Relaxed point defects in MgZn2In3Al4SnSbN12 (P1)

Each is one defect in a periodic cell, named by the atoms that it adds and removes. Nearby atoms may have rearranged, and its site needn't be the most stable one. Unless it was free, the lattice is the bulk crystal's, which may come from another functional.

One N vacancy (Al16In12Mg4N47Sb4Sn4Zn8, charge +3), loosely relaxed in r2SCAN:
95
Lattice="0.0086 -0.0155 -10.6763 -4.9507 8.5493 -5.3425 8.4242 8.5528 -5.3368" pbc="T T T"
N 1.649 14.125 -19.383
N 5.221 14.034 -19.328
Al 0.073 13.2 -18.756
Zn 3.409 13.237 -18.722
N 1.567 10.534 -16.836
N 0.103 13.157 -16.814
N 3.37 13.425 -16.701
N -1.435 10.371 -16.55
N 5.267 10.372 -16.545
Al 0.099 11.371 -16.051
In 3.389 11.36 -16.048
Al 6.773 11.382 -16.046
Sb 1.676 14.159 -16.031
Mg 5.112 14.183 -16.024
N -1.591 8.509 -14.179
N 5.077 8.499 -14.167
N 0.222 11.479 -14.146
N -0.108 5.622 -14.039
N 3.474 5.576 -13.977
N 5.165 14.141 -13.967
N 1.633 14.168 -14.038
N 1.687 8.647 -13.918
N 3.276 11.343 -13.911
Al -1.591 4.613 -13.41
Zn 1.697 4.749 -13.398
Sn 3.372 7.547 -13.395
Zn 0.091 7.555 -13.409
In -1.526 10.5 -13.377
Al 1.701 10.51 -13.38
In 5.123 10.482 -13.375
Al 0.084 13.238 -13.422
Zn 3.394 13.278 -13.396
Sn -2.929 7.331 -13.293
Zn 6.358 7.352 -13.306
N -0.162 2.003 -11.48
N -1.628 4.607 -11.475
N 1.566 10.534 -11.498
N 0.094 13.159 -11.477
N 1.629 4.894 -11.36
N -0.148 7.54 -11.365
N 3.359 13.437 -11.358
N 6.558 7.536 -11.347
N -3.152 7.669 -11.307
N 3.534 7.678 -11.334
N -1.436 10.386 -11.219
N 5.254 10.382 -11.214
In 1.678 2.844 -10.735
Sb -0.06 5.646 -10.699
Mg 3.395 5.69 -10.718
Al -1.583 8.584 -10.691
In 1.678 8.569 -10.717
Al 5.055 8.567 -10.698
In 8.346 8.562 -10.707
Al 0.101 11.377 -10.716
In 3.382 11.374 -10.703
Al 6.755 11.383 -10.697
Sb 1.659 14.169 -10.714
Mg 5.118 14.211 -10.736
N -1.549 2.985 -8.801
N -1.589 8.493 -8.839
N 5.075 8.486 -8.84
N 0.225 11.474 -8.811
N -0.11 5.623 -8.693
N 1.564 2.794 -8.597
N 3.473 5.586 -8.638
N 1.7 8.635 -8.555
N 3.279 11.335 -8.569
Al -1.693 4.759 -8.08
Zn 1.717 4.805 -8.074
Sn -3.221 7.544 -8.084
Zn 6.663 7.545 -8.114
Zn 0.043 7.577 -8.071
Sn 3.419 7.557 -8.047
In -1.522 10.475 -8.048
Al 1.703 10.501 -8.041
In 5.131 10.461 -8.049
Al -0.041 2.457 -7.898
N -0.162 1.988 -6.139
N -1.626 4.603 -6.146
N 1.618 4.874 -6.033
N -0.156 7.546 -6.014
N 6.513 7.529 -6.001
N -3.15 7.661 -5.975
N 3.528 7.683 -5.977
In 8.329 8.533 -5.805
Sb -0.065 5.653 -5.37
Mg 3.384 5.691 -5.384
Al -1.615 8.576 -5.379
In 1.664 8.578 -5.414
Al 5.052 8.574 -5.359
In 1.695 2.85 -5.314
N -1.507 2.902 -3.468
N -0.028 0.084 -3.168
N 1.554 2.806 -3.196
Al -0.024 1.98 -2.716

One N vacancy (Al16In12Mg4N47Sb4Sn4Zn8, charge +1), loosely relaxed in r2SCAN:
95
Lattice="0.0086 -0.0155 -10.6763 -4.9507 8.5493 -5.3425 8.4242 8.5528 -5.3368" pbc="T T T"
In 3.462 17.064 -21.228
N 1.646 14.115 -19.394
Al 0.086 13.202 -18.761
Zn 3.445 13.255 -18.748
N 1.579 10.526 -16.833
N 0.112 13.154 -16.813
N 3.367 13.428 -16.705
N -1.419 10.364 -16.561
N 5.264 10.375 -16.547
Al 0.106 11.366 -16.054
Al 6.789 11.37 -16.056
In 3.399 11.373 -16.049
Sb 1.68 14.18 -16.032
N -1.628 8.467 -14.182
N 5.093 8.487 -14.167
N 0.226 11.471 -14.146
N -3.204 5.534 -13.979
N -0.088 5.612 -14.047
N 3.478 5.567 -13.974
N 1.635 14.185 -14.033
N 5.173 14.162 -13.999
N 1.692 8.629 -13.901
N 3.28 11.34 -13.908
Sn -3.356 7.543 -13.491
Al -1.628 4.679 -13.419
Zn 1.689 4.737 -13.402
Zn 6.514 7.407 -13.361
Sn 3.397 7.541 -13.392
Zn 0.001 7.558 -13.419
In -1.534 10.447 -13.399
Al 1.706 10.496 -13.382
In 5.133 10.474 -13.377
Al 0.09 13.236 -13.427
Zn 3.417 13.289 -13.412
N -1.615 4.594 -11.475
N 1.57 10.529 -11.497
N 0.103 13.159 -11.481
N -0.159 1.915 -11.431
N 1.635 4.888 -11.359
N -0.145 7.536 -11.359
N 6.559 7.542 -11.367
N -3.179 7.688 -11.404
N 3.369 13.427 -11.367
N 3.539 7.677 -11.325
N -1.441 10.382 -11.224
N 5.259 10.382 -11.208
In 1.677 2.826 -10.754
Mg -3.296 5.692 -10.761
Sb -0.06 5.644 -10.705
Mg 3.399 5.682 -10.718
Al -1.634 8.551 -10.739
In 1.667 8.557 -10.725
Al 5.071 8.56 -10.695
In 8.369 8.566 -10.727
Al 0.098 11.372 -10.721
In 3.386 11.377 -10.701
Al 6.769 11.389 -10.688
Sb 1.676 14.187 -10.725
Mg 5.126 14.224 -10.717
N -1.637 8.47 -8.868
N -1.544 2.978 -8.804
N 5.09 8.481 -8.831
N 0.222 11.465 -8.812
N -0.106 5.62 -8.699
N 1.576 2.817 -8.604
N 3.477 5.586 -8.637
N 1.694 8.628 -8.556
N 3.278 11.33 -8.566
Al -1.695 4.761 -8.09
Zn 1.713 4.791 -8.071
Zn 0.005 7.579 -8.091
Sn 3.425 7.558 -8.052
In -1.531 10.445 -8.063
In 5.145 10.47 -8.054
Sn -3.294 7.569 -8.045
Zn 6.719 7.587 -8.049
Al 1.704 10.493 -8.041
Al -0.028 2.364 -7.943
N -0.165 2.002 -6.155
N -1.63 4.608 -6.147
N 1.625 4.872 -6.024
N -0.132 7.544 -6.024
N 6.587 7.558 -5.974
N -3.142 7.67 -5.988
N 3.548 7.68 -5.979
Sb -0.065 5.652 -5.37
Mg 3.392 5.685 -5.383
Al -1.607 8.557 -5.369
In 1.677 8.568 -5.395
Al 5.085 8.568 -5.364
In 1.679 2.839 -5.306
N -1.498 2.918 -3.45
N -0.051 0.092 -3.241
N 1.536 2.784 -3.175
Al -0.042 1.923 -2.667

One N vacancy (Al16In12Mg4N47Sb4Sn4Zn8, charge -1), loosely relaxed in r2SCAN:
95
Lattice="0.0086 -0.0155 -10.6763 -4.9507 8.5493 -5.3425 8.4242 8.5528 -5.3368" pbc="T T T"
N 1.659 14.161 -19.397
N 5.27 13.98 -19.329
Al 0.111 13.229 -18.771
Zn 3.47 13.265 -18.757
N 1.564 10.521 -16.83
N 0.119 13.153 -16.82
N 3.383 13.425 -16.698
N 5.258 10.376 -16.569
N -1.434 10.367 -16.539
In 3.394 11.37 -16.059
Sb 1.691 14.2 -16.059
In 3.483 17.077 -16.116
Al -1.664 8.535 -15.994
Al 0.093 11.365 -16.047
In 8.253 8.7 -15.705
N 5.075 8.477 -14.177
N -1.646 8.417 -14.137
N 0.211 11.464 -14.138
N 1.627 14.185 -14.056
N -0.061 5.601 -14.028
N 3.487 5.563 -13.977
N 1.69 8.625 -13.889
N 3.268 11.341 -13.917
Al -1.598 4.634 -13.432
Zn 1.703 4.716 -13.409
Sn 3.413 7.54 -13.397
Zn 6.708 7.547 -13.447
Zn -0.012 7.557 -13.396
In -1.563 10.401 -13.4
Al 1.7 10.493 -13.38
In 5.145 10.476 -13.423
Al 0.087 13.234 -13.431
Zn 3.416 13.293 -13.407
Sn -3.399 7.429 -13.348
N -0.165 2.018 -11.543
N -1.617 4.613 -11.483
N 1.576 10.533 -11.493
N 0.104 13.157 -11.484
N 1.643 4.891 -11.359
N 6.57 7.553 -11.397
N 3.362 13.43 -11.368
N -0.104 7.548 -11.329
N 3.552 7.668 -11.327
N -3.071 7.609 -11.223
N -1.427 10.367 -11.213
N 5.25 10.382 -11.241
Al -1.634 2.835 -10.746
In 1.645 2.818 -10.741
Sb -0.059 5.645 -10.705
Mg -3.279 5.661 -10.671
Mg 3.402 5.677 -10.719
Al -1.59 8.54 -10.651
In 1.695 8.561 -10.719
Al 5.089 8.561 -10.719
Al 0.098 11.375 -10.721
In 3.396 11.391 -10.703
Al 6.786 11.37 -10.748
Sb 1.676 14.213 -10.73
Mg 5.108 14.264 -10.692
N 5.087 8.486 -8.853
N -1.586 3.047 -8.837
N -1.612 8.493 -8.778
N 0.234 11.481 -8.81
N -0.097 5.639 -8.697
N 1.543 2.798 -8.588
N -3.251 5.631 -8.584
N 3.469 5.581 -8.637
N 3.279 11.322 -8.565
N 1.703 8.631 -8.548
Al -0.104 2.12 -8.127
Al -1.678 4.772 -8.069
Zn 1.686 4.759 -8.072
Zn 0.015 7.579 -8.054
Sn 3.434 7.557 -8.054
Zn 6.732 7.598 -8.064
In 5.169 10.48 -8.079
Sn -3.316 7.607 -7.987
In -1.536 10.479 -8.048
Al 1.705 10.495 -8.04
N -0.182 1.955 -6.255
N -1.629 4.618 -6.138
N 1.623 4.883 -6.026
N -0.173 7.544 -5.994
N 6.55 7.553 -6.028
N 3.525 7.684 -5.982
N -3.258 7.74 -5.915
In 1.649 2.814 -5.399
Sb -0.07 5.647 -5.351
Mg 3.39 5.681 -5.384
In 1.648 8.561 -5.381
Al 5.078 8.564 -5.373
N -1.475 2.895 -3.513
N -0.053 0.103 -3.277
N 1.553 2.788 -3.26
Al -0.02 1.934 -2.726

One N vacancy (Al16In12Mg4N47Sb4Sn4Zn8, atomic moments summing to 0.6 μB), relaxed in r2SCAN:
95
Lattice="0.0086 -0.0155 -10.6763 -4.9507 8.5493 -5.3425 8.4242 8.5528 -5.3368" pbc="T T T"
N 1.655 14.142 -19.402
N 5.252 14.026 -19.328
Al 0.102 13.218 -18.772
Zn 3.458 13.26 -18.761
N 1.572 10.524 -16.838
N 0.118 13.155 -16.824
N 3.379 13.428 -16.709
N -1.425 10.366 -16.555
N 5.261 10.377 -16.568
Al 0.1 11.367 -16.056
In 3.397 11.372 -16.062
Sb 1.689 14.192 -16.057
In 8.319 8.62 -15.768
N -1.626 8.444 -14.162
N 5.076 8.486 -14.183
N 0.219 11.469 -14.148
N 1.632 14.187 -14.055
N -0.071 5.607 -14.043
N 3.485 5.565 -13.984
N 1.694 8.628 -13.902
N 3.275 11.343 -13.92
Al -1.607 4.653 -13.43
Zn 1.7 4.726 -13.412
Sn -3.346 7.475 -13.413
Sn 3.407 7.54 -13.402
Zn 6.615 7.489 -13.426
Zn 0.003 7.557 -13.41
In -1.548 10.428 -13.405
Al 1.704 10.496 -13.388
In 5.139 10.476 -13.409
Al 0.091 13.237 -13.436
Zn 3.417 13.294 -13.416
N -0.164 1.971 -11.497
N -1.615 4.606 -11.483
N 1.575 10.532 -11.502
N 0.106 13.159 -11.489
N 1.641 4.888 -11.366
N 6.57 7.549 -11.396
N 3.366 13.429 -11.374
N -0.122 7.542 -11.346
N -3.119 7.647 -11.31
N 3.549 7.672 -11.333
N -1.431 10.374 -11.223
N 5.257 10.383 -11.233
In 1.66 2.82 -10.754
In 8.402 8.548 -10.754
Al -1.636 2.828 -10.739
Sb -0.056 5.643 -10.71
Mg -3.286 5.676 -10.714
Mg 3.403 5.679 -10.724
Al -1.608 8.547 -10.693
In 1.685 8.56 -10.728
Al 5.084 8.561 -10.717
Al 0.1 11.375 -10.727
In 3.393 11.385 -10.71
Al 6.779 11.38 -10.727
Sb 1.677 14.205 -10.736
Mg 5.116 14.248 -10.711
N 5.09 8.482 -8.852
N -1.567 3.015 -8.828
N -1.626 8.483 -8.823
N 0.232 11.475 -8.818
N -0.101 5.631 -8.703
N 1.556 2.805 -8.602
N -3.248 5.625 -8.622
N 3.471 5.581 -8.643
N 1.7 8.63 -8.559
N 3.28 11.326 -8.574
Al -0.069 2.21 -8.053
Al -1.683 4.766 -8.082
Zn 1.696 4.77 -8.075
Zn 0.01 7.58 -8.078
Sn 3.431 7.557 -8.061
Zn 6.728 7.593 -8.06
In -1.53 10.463 -8.06
In 5.157 10.473 -8.076
Sn -3.307 7.592 -8.009
Al 1.706 10.495 -8.047
N -0.173 1.977 -6.216
N -1.63 4.616 -6.145
N 1.624 4.878 -6.029
N -0.157 7.546 -6.015
N 6.566 7.557 -6.012
N 3.534 7.682 -5.989
N -3.213 7.715 -5.942
In 1.664 2.825 -5.362
Sb -0.066 5.652 -5.365
Mg 3.392 5.683 -5.392
In 1.661 8.565 -5.395
Al 5.078 8.567 -5.379
Al -1.643 8.556 -5.346
N -1.485 2.905 -3.489
N -0.051 0.098 -3.266
N 1.547 2.785 -3.226
Al -0.028 1.928 -2.702

One N vacancy (Al16In12Mg4N47Sb4Sn4Zn8, charge +2, atomic moments summing to 0.6 μB), loosely relaxed in r2SCAN:
95
Lattice="0.0086 -0.0155 -10.6763 -4.9507 8.5493 -5.3425 8.4242 8.5528 -5.3368" pbc="T T T"
N 1.645 14.118 -19.388
N 5.226 14.066 -19.323
Al 0.081 13.2 -18.755
Zn 3.434 13.245 -18.739
N 1.575 10.528 -16.83
N 0.11 13.155 -16.81
N 3.368 13.425 -16.703
N -1.426 10.368 -16.558
N 5.264 10.375 -16.543
Al 0.104 11.368 -16.052
Al 6.783 11.375 -16.051
Mg 5.124 14.22 -16.075
In 3.395 11.369 -16.046
Sb 1.68 14.171 -16.03
N -1.61 8.479 -14.185
N 5.082 8.49 -14.164
N 0.224 11.476 -14.144
N -0.097 5.619 -14.046
N 3.474 5.57 -13.971
N 1.636 14.18 -14.031
N 5.169 14.152 -13.989
N 1.683 8.637 -13.906
N 3.278 11.338 -13.907
Al -1.613 4.653 -13.411
Zn 1.689 4.741 -13.399
Sn -3.231 7.482 -13.437
Sn 3.381 7.543 -13.389
Zn 0.024 7.552 -13.41
In -1.53 10.467 -13.393
Al 1.701 10.502 -13.377
In 5.131 10.476 -13.373
Al 0.088 13.238 -13.421
Zn 3.41 13.286 -13.405
Zn 6.424 7.371 -13.324
N -0.158 1.946 -11.453
N -1.617 4.597 -11.474
N 1.568 10.532 -11.494
N 0.101 13.162 -11.476
N 1.632 4.89 -11.358
N -0.143 7.536 -11.362
N 6.556 7.538 -11.356
N -3.162 7.675 -11.373
N 3.365 13.431 -11.362
N 3.535 7.678 -11.326
N -1.439 10.385 -11.225
N 5.258 10.382 -11.208
In 1.678 2.836 -10.749
Sb -0.061 5.645 -10.702
Mg 3.397 5.684 -10.716
Al -1.614 8.563 -10.726
In 1.671 8.562 -10.718
Al 5.064 8.563 -10.694
In 8.366 8.561 -10.736
Al 0.099 11.375 -10.717
In 3.384 11.374 -10.702
Al 6.765 11.387 -10.69
Sb 1.671 14.182 -10.718
Mg 5.127 14.211 -10.726
N -1.618 8.483 -8.86
N -1.541 2.981 -8.801
N 5.085 8.483 -8.832
N 0.223 11.469 -8.81
N -0.106 5.622 -8.696
N 1.568 2.802 -8.602
N 3.475 5.583 -8.637
N 1.698 8.631 -8.553
N 3.277 11.33 -8.566
Al -1.695 4.763 -8.086
Zn 1.718 4.798 -8.073
Sn -3.269 7.56 -8.075
Zn 0.02 7.579 -8.087
Zn 6.71 7.582 -8.075
In -1.528 10.46 -8.058
Sn 3.424 7.556 -8.049
Al 1.703 10.495 -8.037
In 5.14 10.468 -8.049
Al -0.033 2.418 -7.917
N -0.163 1.999 -6.15
N -1.627 4.607 -6.146
N 1.623 4.872 -6.027
N -0.137 7.546 -6.022
N 6.564 7.55 -5.982
N -3.133 7.658 -5.995
N 3.544 7.679 -5.978
Sb -0.064 5.655 -5.374
Mg 3.389 5.687 -5.378
In 8.389 8.528 -5.435
Al -1.602 8.566 -5.38
In 1.677 8.569 -5.401
Al 5.071 8.573 -5.36
In 1.686 2.841 -5.312
N -1.503 2.912 -3.456
N -0.041 0.091 -3.231
N 1.54 2.794 -3.185
Al -0.037 1.938 -2.691
